Relaxed structures from a DFT study of interstitial Na at the C core of the basal 90° Shockley partial in SiC (P63mc)

They can include metastable forms and reference structures, such as a clean host or a free molecule. Learned potentials proposed many of the starting structures, and made any amorphous part.

The defect in the dipole's cell (C448NaSi448, net moment 1 μB), relaxed in r2SCAN:
897
Lattice="19.5527 -20.1928 -1.5565 17.7566 20.1928 1.5522 0 0 12.3107" pbc="T T T"
Si 8.997 -2.364 -0.157
C 17.572 -17.968 -0.019
Si 19.363 -17.346 -0.015
C 19.454 -15.452 -0.015
Si 15.94 -14.796 -0.013
Si 21.242 -14.827 -0.016
C 15.973 -12.906 -0.012
C 21.286 -12.924 -0.015
Si 14.21 -12.276 -0.011
Si 19.515 -12.29 -0.013
Si 24.855 -12.312 -0.018
C 14.211 -10.403 -0.01
C 19.526 -10.399 -0.01
C 24.87 -10.401 -0.012
Si 12.436 -9.791 -0.01
Si 17.748 -9.768 -0.009
Si 23.088 -9.758 -0.01
Si 28.438 -9.764 -0.013
C 12.422 -7.919 -0.014
C 17.73 -7.876 -0.006
C 23.082 -7.848 -0.006
C 28.445 -7.835 -0.006
Si 8.887 -7.338 -0.025
Si 14.183 -7.288 -0.008
Si 19.498 -7.244 -0.005
Si 24.863 -7.201 -0.006
Si 30.237 -7.209 -0.015
C 8.893 -5.482 -0.048
C 14.149 -5.413 -0.004
C 19.448 -5.354 -0.002
C 24.836 -5.29 0
C 30.261 -5.293 -0.02
Si 10.656 -4.885 -0.006
Si 5.397 -4.818 -0.031
Si 15.893 -4.754 -0.001
Si 21.213 -4.709 -0.004
Si 32.08 -4.693 -0.012
Si 26.623 -4.621 0.033
C 10.674 -3.053 0.014
C 5.45 -2.948 -0.044
C 15.805 -2.863 0.006
C 21.101 -2.814 -0.006
C 32.158 -2.787 -0.019
Si 3.735 -2.269 -0.019
Si 14.026 -2.263 0.009
Si 19.285 -2.201 0.001
Si 24.651 -2.118 0.016
Si 30.372 -2.11 -0.029
C 3.805 -0.367 -0.028
C 13.858 -0.373 0.022
C 19.078 -0.315 0.004
C 35.985 -0.308 -0.013
C 26.569 -2.687 0.094
Si 12.084 0.222 0.053
Si 27.173 0.538 0.373
Na 7.71 0.384 0.597
C 8.062 -2.948 1.395
Si 9.731 0.201 1.437
Si 25.086 0.535 1.408
C 9.024 2.121 1.443
C 20.221 -17.983 1.528
Si 22.031 -17.368 1.53
C 22.118 -15.47 1.524
C 16.806 -15.434 1.524
Si 23.919 -14.855 1.52
Si 18.584 -14.81 1.523
C 13.329 -12.882 1.529
C 18.626 -12.914 1.525
C 23.956 -12.942 1.522
Si 16.86 -12.283 1.526
Si 22.181 -12.298 1.524
C 11.554 -10.408 1.53
C 16.866 -10.4 1.529
C 22.196 -10.398 1.528
C 27.544 -10.412 1.526
Si 9.778 -9.802 1.527
Si 15.091 -9.779 1.53
Si 20.414 -9.765 1.53
Si 25.765 -9.758 1.527
C 9.772 -7.936 1.516
C 15.073 -7.897 1.531
C 20.399 -7.865 1.533
C 25.767 -7.836 1.532
Si 11.541 -7.328 1.53
Si 16.834 -7.26 1.534
Si 22.174 -7.229 1.533
Si 27.553 -7.191 1.537
C 11.529 -5.471 1.535
C 6.26 -5.439 1.514
C 16.787 -5.376 1.539
C 22.128 -5.334 1.536
C 27.56 -5.272 1.549
Si 8.03 -4.831 1.469
Si 13.268 -4.801 1.538
Si 18.541 -4.73 1.538
Si 23.9 -4.679 1.537
Si 29.386 -4.659 1.533
C 2.871 -2.875 1.538
C 18.433 -2.837 1.541
C 23.786 -2.784 1.54
C 29.454 -2.762 1.533
Si 6.306 -2.35 1.506
Si 11.463 -2.349 1.548
Si 21.952 -2.177 1.538
Si 33.11 -2.177 1.524
C 6.1 -0.559 1.548
C 1.292 -0.323 1.548
C 21.707 -0.294 1.536
C 33.348 -0.284 1.498
Si 19.911 0.327 1.548
Si 35.145 0.333 1.52
Si 29.922 0.393 1.524
C 3.337 2.182 1.54
C 19.737 2.219 1.549
Si 5.169 2.791 1.537
Si 10.791 2.782 1.531
Si 21.48 2.865 1.545
Si 31.856 2.893 1.542
C 5.247 4.694 1.533
C 10.709 4.674 1.54
C 16.08 4.71 1.549
C 21.405 4.75 1.549
C 31.922 4.779 1.542
Si 7.054 5.31 1.523
Si 12.489 5.322 1.548
Si 17.85 5.354 1.548
Si 28.43 5.46 1.549
C 7.08 7.228 1.532
C 12.455 7.229 1.546
C 17.807 7.249 1.547
C 28.43 7.324 1.545
Si 10.663 7.854 1.544
Si 16.021 7.868 1.547
Si 21.349 7.889 1.547
C 10.663 9.77 1.545
C 16.012 9.762 1.546
C 21.335 9.767 1.545
C 26.649 9.781 1.542
Si 14.234 10.4 1.546
Si 19.562 10.395 1.545
Si 24.874 10.39 1.543
C 14.253 12.305 1.547
C 19.572 12.284 1.543
C 24.872 12.259 1.537
Si 16.041 12.926 1.546
Si 21.347 12.896 1.541
C 16.092 14.82 1.546
C 21.379 14.775 1.537
Si 17.886 15.445 1.545
C 17.99 17.342 1.546
Si 16.242 17.99 1.546
C 13.222 -2.917 1.551
Si 16.635 -2.222 1.551
Si 27.663 -2.095 1.609
C 11.393 -0.462 1.602
C 16.425 -0.335 1.568
Si 3.083 0.291 1.569
Si 14.609 0.278 1.596
C 14.402 2.172 1.562
C 30.082 2.288 1.558
C 24.916 2.387 1.555
Si 16.172 2.819 1.555
Si 26.666 2.993 1.604
C 26.67 4.849 1.576
Si 23.155 5.406 1.555
C 23.126 7.285 1.55
Si 26.656 7.92 1.551
C 28.155 -0.241 1.74
C 8.745 -0.515 2.734
Si 8.881 -2.325 2.949
Si 8.888 -7.327 3.047
C 8.889 -5.463 3.023
Si 24.691 -2.121 3.048
C 30.814 -0.251 3.014
C 24.42 -0.238 3.005
Si 32.555 0.359 3.049
Si 7.963 2.716 2.998
C 7.963 4.642 3.035
C 17.567 -17.966 3.061
Si 19.358 -17.342 3.063
C 19.45 -15.449 3.062
Si 15.95 -14.782 3.064
Si 21.24 -14.824 3.061
C 15.98 -12.898 3.066
C 21.284 -12.922 3.062
Si 14.212 -12.277 3.069
Si 19.513 -12.29 3.065
Si 24.858 -12.315 3.059
C 14.213 -10.406 3.07
C 19.525 -10.398 3.068
C 24.872 -10.402 3.065
Si 12.438 -9.795 3.068
Si 17.747 -9.769 3.069
Si 23.089 -9.759 3.067
Si 28.438 -9.763 3.067
C 12.428 -7.929 3.066
C 17.728 -7.877 3.073
C 23.082 -7.849 3.071
C 28.445 -7.835 3.076
Si 14.184 -7.289 3.071
Si 19.497 -7.245 3.073
Si 24.864 -7.203 3.071
Si 30.237 -7.209 3.077
C 14.151 -5.414 3.076
C 19.446 -5.356 3.077
C 24.838 -5.293 3.073
C 30.263 -5.293 3.085
Si 5.41 -4.813 3.069
Si 10.643 -4.843 3.059
Si 15.891 -4.752 3.08
Si 21.21 -4.711 3.075
Si 32.086 -4.701 3.073
Si 26.626 -4.624 3.078
C 10.628 -2.972 3.069
C 5.487 -2.945 3.082
C 15.8 -2.859 3.09
C 21.095 -2.819 3.077
C 32.177 -2.806 3.076
C 26.577 -2.691 3.081
Si 14.014 -2.257 3.104
Si 3.774 -2.244 3.08
Si 19.281 -2.202 3.082
Si 30.41 -2.114 3.069
C 3.91 -0.345 3.123
C 19.067 -0.318 3.081
C 35.977 -0.305 3.073
Si 5.738 0.236 3.12
Si 0.473 0.317 3.093
Si 17.271 0.308 3.098
Si 22.566 0.359 3.054
C 6.076 2.128 3.05
C 11.685 2.11 3.106
C 17.086 2.202 3.092
C 22.363 2.246 3.086
C 32.706 2.254 3.074
C 27.528 2.378 3.15
Si 13.476 2.778 3.104
Si 18.839 2.843 3.086
Si 24.078 2.931 3.105
Si 34.48 2.869 3.072
Si 29.277 2.999 3.093
C 13.391 4.678 3.089
C 18.752 4.73 3.086
C 24.038 4.803 3.104
C 29.302 4.852 3.083
Si 9.769 5.28 3.076
Si 15.17 5.333 3.089
Si 20.51 5.375 3.087
Si 25.789 5.448 3.109
Si 31.072 5.437 3.081
C 9.765 7.207 3.081
C 15.131 7.236 3.086
C 20.471 7.263 3.086
C 25.776 7.314 3.094
Si 7.983 7.861 3.075
Si 13.343 7.86 3.087
Si 18.691 7.878 3.085
Si 24.001 7.908 3.088
Si 29.314 7.921 3.084
C 13.338 9.765 3.086
C 18.677 9.764 3.084
C 23.99 9.775 3.082
Si 11.558 10.416 3.085
Si 16.903 10.397 3.084
Si 22.218 10.395 3.082
C 11.571 12.34 3.087
C 16.92 12.294 3.084
C 22.223 12.276 3.079
Si 13.368 12.948 3.085
Si 18.701 12.915 3.083
Si 23.998 12.882 3.074
C 13.41 14.847 3.084
C 18.749 14.805 3.084
Si 20.534 15.423 3.083
Si 15.218 15.463 3.085
C 15.319 17.361 3.085
Si 18.891 17.973 3.091
C 13.765 -0.372 3.17
Si 11.901 0.205 3.24
Si 27.875 0.565 3.444
Si 8.417 0.21 4.352
C 8.084 -2.994 4.514
Si 29.966 0.54 4.471
C 8.811 2.09 4.536
C 20.22 -17.978 4.599
Si 22.03 -17.357 4.6
C 22.117 -15.463 4.598
C 16.802 -15.434 4.602
Si 23.919 -14.852 4.592
Si 18.581 -14.809 4.602
C 13.326 -12.889 4.608
C 18.625 -12.913 4.604
C 23.956 -12.94 4.596
Si 16.859 -12.282 4.606
Si 22.18 -12.297 4.6
C 11.555 -10.409 4.607
C 16.865 -10.399 4.609
C 22.196 -10.397 4.605
C 27.543 -10.413 4.602
Si 9.778 -9.803 4.601
Si 15.09 -9.777 4.609
Si 20.414 -9.763 4.607
Si 25.765 -9.757 4.605
C 9.772 -7.94 4.587
C 15.072 -7.894 4.612
C 20.4 -7.863 4.611
C 25.765 -7.834 4.61
Si 11.538 -7.326 4.598
Si 16.833 -7.259 4.613
Si 22.177 -7.226 4.61
Si 27.548 -7.182 4.615
C 6.268 -5.458 4.598
C 11.523 -5.467 4.596
C 16.786 -5.375 4.618
C 22.135 -5.328 4.613
C 27.538 -5.248 4.627
Si 8.034 -4.855 4.564
Si 13.263 -4.803 4.615
Si 18.54 -4.73 4.617
Si 23.911 -4.671 4.61
Si 29.34 -4.608 4.61
C 2.879 -2.869 4.617
C 13.206 -2.923 4.63
C 18.431 -2.837 4.622
C 23.82 -2.768 4.603
C 29.336 -2.634 4.605
Si 11.436 -2.378 4.646
Si 6.396 -2.291 4.596
Si 16.635 -2.221 4.63
Si 21.963 -2.175 4.608
Si 33.12 -2.177 4.606
C 1.327 -0.319 4.64
C 16.44 -0.334 4.641
C 21.708 -0.294 4.585
C 33.347 -0.284 4.605
Si 19.91 0.326 4.609
Si 35.142 0.335 4.614
Si 25.126 0.386 4.604
C 3.361 2.189 4.628
C 14.418 2.177 4.639
C 19.733 2.219 4.624
C 24.964 2.285 4.636
C 30.14 2.391 4.621
Si 10.696 2.679 4.618
Si 5.205 2.775 4.617
Si 16.179 2.823 4.632
Si 21.473 2.866 4.622
Si 31.889 2.937 4.615
C 10.667 4.617 4.62
C 5.258 4.683 4.612
C 16.085 4.713 4.627
C 21.403 4.752 4.625
C 31.941 4.809 4.617
Si 7.067 5.292 4.595
Si 12.464 5.293 4.625
Si 17.852 5.356 4.626
Si 23.149 5.419 4.63
Si 28.43 5.449 4.632
C 7.084 7.219 4.609
C 12.444 7.213 4.623
C 17.808 7.251 4.624
C 23.122 7.293 4.627
C 28.431 7.318 4.625
Si 10.66 7.852 4.62
Si 16.022 7.868 4.624
Si 21.347 7.893 4.624
Si 26.657 7.918 4.629
C 10.663 9.77 4.622
C 16.012 9.763 4.623
C 21.334 9.77 4.621
C 26.649 9.779 4.619
Si 14.235 10.402 4.624
Si 19.563 10.397 4.622
Si 24.875 10.391 4.619
C 14.253 12.308 4.624
C 19.574 12.286 4.621
C 24.874 12.263 4.612
Si 16.042 12.927 4.623
Si 21.35 12.899 4.62
C 16.092 14.821 4.623
C 21.388 14.778 4.62
Si 17.887 15.447 4.624
C 17.99 17.345 4.629
Si 16.241 17.991 4.627
Si 27.384 -2.066 4.676
C 6.612 -0.397 4.654
Si 3.145 0.299 4.667
Si 14.638 0.283 4.667
Si 26.673 2.974 4.678
C 26.667 4.835 4.651
C 26.899 -0.234 4.802
C 11.06 -0.548 4.879
C 9.507 -0.546 5.614
Si 8.989 -2.381 6
C 17.568 -17.965 6.134
Si 19.358 -17.339 6.134
C 19.451 -15.447 6.138
Si 15.939 -14.796 6.142
Si 21.239 -14.821 6.136
C 15.973 -12.906 6.144
C 21.284 -12.92 6.14
Si 14.209 -12.276 6.145
Si 19.514 -12.288 6.142
Si 24.855 -12.311 6.135
C 14.21 -10.403 6.146
C 19.525 -10.397 6.145
C 24.87 -10.4 6.142
Si 12.435 -9.791 6.147
Si 17.748 -9.767 6.147
Si 23.088 -9.758 6.144
Si 28.437 -9.764 6.142
C 12.421 -7.919 6.145
C 23.082 -7.848 6.149
C 28.445 -7.835 6.149
Si 8.89 -7.35 6.125
Si 24.863 -7.201 6.149
Si 30.237 -7.21 6.14
C 8.898 -5.502 6.101
C 30.26 -5.293 6.135
Si 10.655 -4.891 6.148
Si 5.415 -4.807 6.131
Si 32.079 -4.693 6.142
C 5.497 -2.92 6.129
C 32.156 -2.787 6.135
Si 30.37 -2.11 6.125
C 24.243 -0.263 6.108
C 35.99 -0.306 6.145
C 30.632 -0.218 6.077
Si 22.502 0.35 6.135
Si 32.482 0.37 6.12
Si 7.96 2.722 6.106
C 7.963 4.645 6.136
C 17.729 -7.876 6.15
Si 14.18 -7.285 6.151
Si 19.498 -7.244 6.15
C 14.144 -5.409 6.158
C 19.448 -5.354 6.154
C 24.836 -5.29 6.155
Si 15.888 -4.751 6.158
Si 21.212 -4.709 6.152
Si 26.623 -4.621 6.189
C 10.668 -3.062 6.168
C 15.794 -2.86 6.168
C 21.101 -2.813 6.15
C 26.569 -2.687 6.249
Si 14.009 -2.257 6.174
Si 3.789 -2.24 6.154
Si 19.284 -2.2 6.158
Si 24.651 -2.118 6.171
C 13.813 -0.369 6.203
C 4.046 -0.347 6.209
C 19.079 -0.314 6.162
Si 5.932 0.239 6.247
Si 0.475 0.321 6.16
Si 17.269 0.309 6.179
C 6.1 2.138 6.176
C 11.704 2.115 6.162
C 17.085 2.202 6.173
C 22.355 2.246 6.157
C 32.692 2.256 6.152
C 27.517 2.355 6.229
Si 13.48 2.79 6.167
Si 18.84 2.841 6.166
Si 24.073 2.935 6.158
Si 29.269 2.948 6.176
Si 34.473 2.868 6.152
C 13.393 4.685 6.164
C 18.752 4.729 6.165
C 24.035 4.804 6.162
C 29.296 4.821 6.169
Si 9.767 5.279 6.153
Si 15.171 5.336 6.163
Si 20.511 5.374 6.165
Si 25.789 5.445 6.183
Si 31.065 5.426 6.159
C 9.765 7.207 6.157
C 15.132 7.238 6.162
C 20.471 7.263 6.163
C 25.776 7.313 6.17
Si 7.983 7.86 6.151
Si 13.342 7.857 6.161
Si 18.691 7.878 6.163
Si 24.001 7.907 6.165
Si 29.315 7.922 6.162
C 13.339 9.762 6.161
C 18.678 9.764 6.162
C 23.99 9.774 6.159
Si 11.56 10.411 6.162
Si 16.904 10.397 6.162
Si 22.218 10.393 6.16
C 11.577 12.328 6.165
C 16.921 12.295 6.162
C 22.224 12.273 6.157
Si 13.371 12.945 6.165
Si 18.702 12.917 6.16
Si 23.999 12.871 6.154
C 13.415 14.844 6.167
C 18.751 14.806 6.161
Si 20.537 15.429 6.16
Si 15.221 15.462 6.164
C 15.325 17.36 6.165
Si 18.901 17.977 6.171
Si 12.016 0.22 6.26
Si 27.173 0.538 6.528
Si 9.437 0.203 7.4
C 8.077 -3.03 7.537
Si 8.036 -4.877 7.621
C 33.34 -0.283 7.649
Si 25.086 0.536 7.563
C 8.977 2.096 7.591
C 20.213 -17.98 7.672
Si 22.021 -17.356 7.67
C 22.114 -15.462 7.675
C 16.805 -15.433 7.679
Si 18.583 -14.809 7.678
Si 23.915 -14.847 7.668
C 13.33 -12.883 7.685
C 18.625 -12.913 7.681
C 23.954 -12.938 7.675
Si 16.859 -12.283 7.682
Si 22.179 -12.296 7.679
C 11.554 -10.41 7.686
C 16.865 -10.4 7.684
C 22.195 -10.396 7.683
C 27.544 -10.411 7.681
Si 9.778 -9.804 7.683
Si 15.09 -9.778 7.686
Si 20.413 -9.764 7.685
Si 25.764 -9.757 7.682
C 9.771 -7.939 7.673
C 15.072 -7.896 7.687
C 20.399 -7.865 7.688
C 25.767 -7.836 7.687
Si 11.538 -7.325 7.689
Si 16.833 -7.259 7.69
Si 22.174 -7.228 7.688
Si 27.552 -7.191 7.692
C 6.261 -5.454 7.67
C 11.52 -5.465 7.697
C 16.786 -5.374 7.695
C 22.128 -5.334 7.691
C 27.56 -5.272 7.704
Si 13.254 -4.79 7.696
Si 18.54 -4.729 7.693
Si 23.9 -4.678 7.693
Si 29.385 -4.659 7.689
C 2.881 -2.874 7.683
C 13.185 -2.899 7.713
C 18.431 -2.836 7.697
C 23.787 -2.784 7.695
C 29.453 -2.762 7.688
Si 6.375 -2.36 7.678
Si 11.413 -2.314 7.703
Si 16.63 -2.219 7.707
Si 21.953 -2.177 7.693
Si 33.106 -2.176 7.677
C 1.325 -0.319 7.691
C 16.418 -0.333 7.724
C 21.71 -0.294 7.691
Si 3.136 0.3 7.699
Si 19.915 0.328 7.702
Si 35.135 0.336 7.667
Si 29.921 0.393 7.679
C 3.344 2.194 7.693
C 14.4 2.176 7.718
C 19.739 2.22 7.704
C 30.082 2.288 7.713
C 24.916 2.387 7.71
Si 5.176 2.795 7.686
Si 10.765 2.755 7.687
Si 16.17 2.82 7.71
Si 21.481 2.866 7.7
Si 31.855 2.894 7.697
C 5.248 4.697 7.686
C 10.697 4.658 7.696
C 16.08 4.711 7.704
C 21.406 4.751 7.704
C 26.67 4.848 7.731
C 31.922 4.779 7.697
Si 7.057 5.308 7.667
Si 12.479 5.313 7.702
Si 17.849 5.355 7.703
Si 23.155 5.406 7.709
Si 28.43 5.46 7.705
C 7.08 7.229 7.686
C 12.451 7.224 7.701
C 17.806 7.25 7.702
C 23.126 7.285 7.705
C 28.431 7.324 7.7
Si 10.661 7.851 7.698
Si 16.021 7.868 7.702
Si 21.35 7.889 7.702
Si 26.657 7.919 7.706
C 10.662 9.768 7.7
C 16.012 9.762 7.701
C 21.335 9.766 7.699
C 26.65 9.78 7.697
Si 14.234 10.399 7.701
Si 19.564 10.396 7.7
Si 24.874 10.386 7.698
C 14.253 12.305 7.703
C 19.576 12.286 7.699
C 24.873 12.253 7.692
Si 16.042 12.926 7.701
Si 21.353 12.9 7.696
C 16.093 14.82 7.702
C 21.393 14.781 7.694
Si 17.888 15.446 7.7
C 17.992 17.342 7.704
Si 16.244 17.991 7.702
Si 27.663 -2.095 7.765
C 11.188 -0.423 7.789
Si 14.599 0.282 7.753
Si 26.666 2.993 7.759
C 6.748 -0.524 7.9
C 28.154 -0.241 7.896
C 8.28 -0.532 8.642
Si 8.813 -2.365 9.08
Si 7.94 2.72 9.131
C 17.566 -17.967 9.215
Si 19.357 -17.344 9.214
C 19.45 -15.45 9.217
Si 15.95 -14.783 9.22
Si 21.239 -14.824 9.216
C 15.98 -12.899 9.222
C 21.284 -12.922 9.218
Si 14.212 -12.278 9.225
Si 19.513 -12.29 9.221
Si 24.855 -12.312 9.214
C 14.212 -10.406 9.225
C 19.525 -10.398 9.224
C 24.871 -10.401 9.22
Si 12.438 -9.795 9.224
Si 17.747 -9.769 9.225
Si 23.088 -9.759 9.223
Si 28.437 -9.763 9.222
C 12.426 -7.927 9.222
C 17.729 -7.877 9.227
C 23.082 -7.848 9.226
C 28.445 -7.835 9.232
Si 8.888 -7.335 9.208
Si 14.183 -7.286 9.225
Si 19.497 -7.245 9.228
Si 24.864 -7.203 9.226
Si 30.237 -7.21 9.232
C 8.884 -5.474 9.187
C 14.146 -5.41 9.229
C 19.447 -5.356 9.231
C 24.838 -5.293 9.228
C 30.262 -5.293 9.24
Si 5.409 -4.819 9.217
Si 10.627 -4.832 9.217
Si 15.888 -4.75 9.234
Si 21.211 -4.711 9.23
Si 32.086 -4.701 9.228
Si 26.626 -4.624 9.234
C 5.489 -2.941 9.22
C 10.584 -2.938 9.231
C 15.791 -2.856 9.243
C 21.096 -2.818 9.231
C 32.176 -2.806 9.231
C 26.577 -2.691 9.237
Si 3.772 -2.255 9.222
Si 19.283 -2.201 9.235
Si 24.692 -2.121 9.204
Si 30.409 -2.114 9.225
C 3.946 -0.353 9.241
C 19.071 -0.317 9.233
C 30.812 -0.251 9.17
C 35.964 -0.305 9.211
C 24.421 -0.238 9.16
Si 0.453 0.321 9.215
Si 17.277 0.31 9.247
Si 22.567 0.36 9.21
Si 32.553 0.359 9.204
C 6.06 2.131 9.211
C 17.088 2.203 9.245
C 22.364 2.246 9.242
C 32.706 2.254 9.229
Si 18.84 2.844 9.24
Si 34.479 2.87 9.226
Si 29.278 2.999 9.249
C 7.956 4.642 9.188
C 13.389 4.679 9.244
C 18.753 4.73 9.241
C 29.303 4.851 9.239
Si 9.765 5.277 9.228
Si 15.169 5.334 9.244
Si 20.511 5.375 9.242
Si 31.072 5.436 9.237
C 9.763 7.205 9.236
C 15.13 7.237 9.241
C 20.471 7.263 9.241
C 25.776 7.314 9.249
Si 7.982 7.862 9.227
Si 13.341 7.858 9.241
Si 18.691 7.878 9.24
Si 24.001 7.906 9.244
Si 29.315 7.92 9.24
C 13.337 9.764 9.241
C 18.678 9.764 9.238
C 23.99 9.772 9.237
Si 11.558 10.416 9.239
Si 16.904 10.397 9.239
Si 22.217 10.392 9.237
C 11.57 12.339 9.242
C 16.921 12.295 9.239
C 22.222 12.271 9.235
Si 13.368 12.947 9.24
Si 18.702 12.915 9.238
Si 23.996 12.87 9.229
C 13.408 14.847 9.239
C 18.752 14.804 9.237
Si 20.538 15.425 9.233
Si 15.216 15.462 9.238
C 15.314 17.36 9.236
Si 18.9 17.975 9.238
Si 14.002 -2.251 9.254
C 13.735 -0.367 9.311
Si 5.75 0.238 9.274
C 11.68 2.118 9.259
C 27.528 2.378 9.305
Si 13.472 2.781 9.257
Si 24.078 2.931 9.261
C 24.038 4.803 9.259
Si 25.789 5.447 9.265
Si 11.86 0.217 9.369
Si 27.875 0.565 9.6
Si 8.357 0.206 10.433
Si 29.966 0.54 10.628
Si 23.916 -14.85 10.749
C 9.771 -7.936 10.748
C 6.261 -5.461 10.75
C 11.518 -5.457 10.749
Si 8.024 -4.855 10.723
C 8.059 -2.988 10.677
C 2.857 -2.881 10.75
C 21.709 -0.295 10.74
Si 3.053 0.302 10.74
C 8.796 2.084 10.669
Si 7.058 5.302 10.739
C 20.218 -17.984 10.752
Si 22.023 -17.365 10.753
C 22.117 -15.468 10.753
C 16.804 -15.437 10.758
Si 18.583 -14.812 10.758
C 13.326 -12.889 10.763
C 18.626 -12.916 10.76
C 23.955 -12.94 10.752
Si 16.86 -12.283 10.762
Si 22.18 -12.297 10.757
C 11.554 -10.409 10.762
C 16.866 -10.4 10.764
C 22.195 -10.397 10.761
C 27.543 -10.413 10.758
Si 9.778 -9.802 10.76
Si 15.091 -9.777 10.763
Si 20.414 -9.764 10.763
Si 25.764 -9.757 10.76
C 15.073 -7.895 10.764
C 20.401 -7.863 10.766
C 25.765 -7.834 10.766
Si 11.537 -7.322 10.753
Si 16.834 -7.26 10.766
Si 22.177 -7.226 10.766
Si 27.548 -7.182 10.771
C 16.787 -5.375 10.77
C 22.135 -5.328 10.768
C 27.538 -5.248 10.783
Si 13.262 -4.802 10.768
Si 18.541 -4.73 10.77
Si 23.911 -4.671 10.766
Si 29.34 -4.608 10.765
C 13.203 -2.923 10.781
C 18.433 -2.837 10.774
C 23.82 -2.768 10.758
C 29.336 -2.634 10.761
Si 11.436 -2.369 10.798
Si 6.359 -2.306 10.764
Si 16.638 -2.221 10.778
Si 21.964 -2.175 10.763
Si 33.119 -2.178 10.761
Si 27.384 -2.067 10.831
C 6.541 -0.396 10.839
C 1.274 -0.322 10.751
C 16.446 -0.334 10.783
C 33.347 -0.285 10.758
Si 14.647 0.285 10.797
Si 19.91 0.326 10.763
Si 35.141 0.334 10.763
Si 25.126 0.386 10.76
C 3.337 2.189 10.763
C 14.421 2.179 10.787
C 19.733 2.219 10.778
C 24.964 2.285 10.792
C 30.14 2.39 10.777
Si 10.704 2.68 10.769
Si 5.18 2.793 10.758
Si 16.182 2.825 10.784
Si 21.473 2.866 10.778
Si 31.89 2.936 10.771
Si 26.673 2.974 10.833
C 10.663 4.616 10.776
C 5.25 4.694 10.762
C 16.086 4.714 10.781
C 21.403 4.752 10.78
C 26.667 4.835 10.807
C 31.942 4.808 10.773
Si 12.465 5.294 10.779
Si 17.853 5.357 10.78
Si 23.149 5.419 10.786
Si 28.43 5.449 10.788
C 7.082 7.223 10.763
C 12.443 7.213 10.779
C 17.808 7.251 10.779
C 23.122 7.293 10.783
C 28.431 7.317 10.781
Si 10.659 7.853 10.774
Si 16.023 7.869 10.779
Si 21.347 7.892 10.78
Si 26.657 7.918 10.785
C 10.662 9.77 10.777
C 16.012 9.763 10.778
C 21.333 9.768 10.777
C 26.65 9.778 10.776
Si 14.235 10.402 10.778
Si 19.562 10.395 10.777
Si 24.875 10.388 10.775
C 14.252 12.308 10.778
C 19.574 12.284 10.777
C 24.873 12.257 10.768
Si 16.041 12.926 10.777
Si 21.35 12.896 10.773
C 16.09 14.82 10.776
C 21.388 14.775 10.771
Si 17.884 15.445 10.774
C 17.983 17.342 10.771
Si 16.235 17.99 10.773
C 11.062 -0.538 11.007
C 26.899 -0.235 10.958
C 9.543 -0.534 11.703
C 30.635 -0.218 12.234
Si 7.972 2.784 12.236
C 24.243 -0.263 12.264
Si 5.533 0.229 12.284
Si 0.465 0.317 12.309
Si 17.268 0.308 12.33
Si 22.501 0.35 12.29
Si 32.487 0.369 12.277
C 6.043 2.13 12.311
C 11.716 2.115 12.311
C 17.085 2.201 12.326
C 22.355 2.245 12.312
C 32.695 2.255 12.308
Si 13.491 2.793 12.319
Si 18.84 2.84 12.321
Si 24.072 2.935 12.314
Si 29.27 2.948 12.331
Si 34.476 2.865 12.309
C 7.96 4.665 12.288
C 13.397 4.687 12.319
C 18.752 4.728 12.32
C 24.035 4.804 12.318
C 29.296 4.821 12.325
Si 9.776 5.291 12.308
Si 15.175 5.338 12.318
Si 20.511 5.373 12.32
Si 25.788 5.445 12.339
Si 31.065 5.425 12.315
C 9.765 7.212 12.313
C 15.133 7.238 12.317
C 20.471 7.263 12.319
C 25.775 7.313 12.326
Si 7.981 7.862 12.307
Si 13.344 7.859 12.315
Si 18.691 7.877 12.318
Si 24.001 7.907 12.321
Si 29.314 7.922 12.317
C 13.339 9.763 12.316
C 18.677 9.763 12.317
C 23.99 9.774 12.315
Si 11.56 10.412 12.317
Si 16.903 10.396 12.317
Si 22.217 10.392 12.315
C 11.577 12.328 12.32
C 16.918 12.294 12.317
C 22.221 12.271 12.313
Si 13.371 12.945 12.32
Si 18.699 12.914 12.315
Si 23.997 12.868 12.308
C 13.415 14.844 12.321
C 18.744 14.802 12.313
Si 20.527 15.419 12.307
Si 15.221 15.462 12.318
C 15.325 17.36 12.318
Si 18.881 17.972 12.309
C 27.517 2.355 12.384
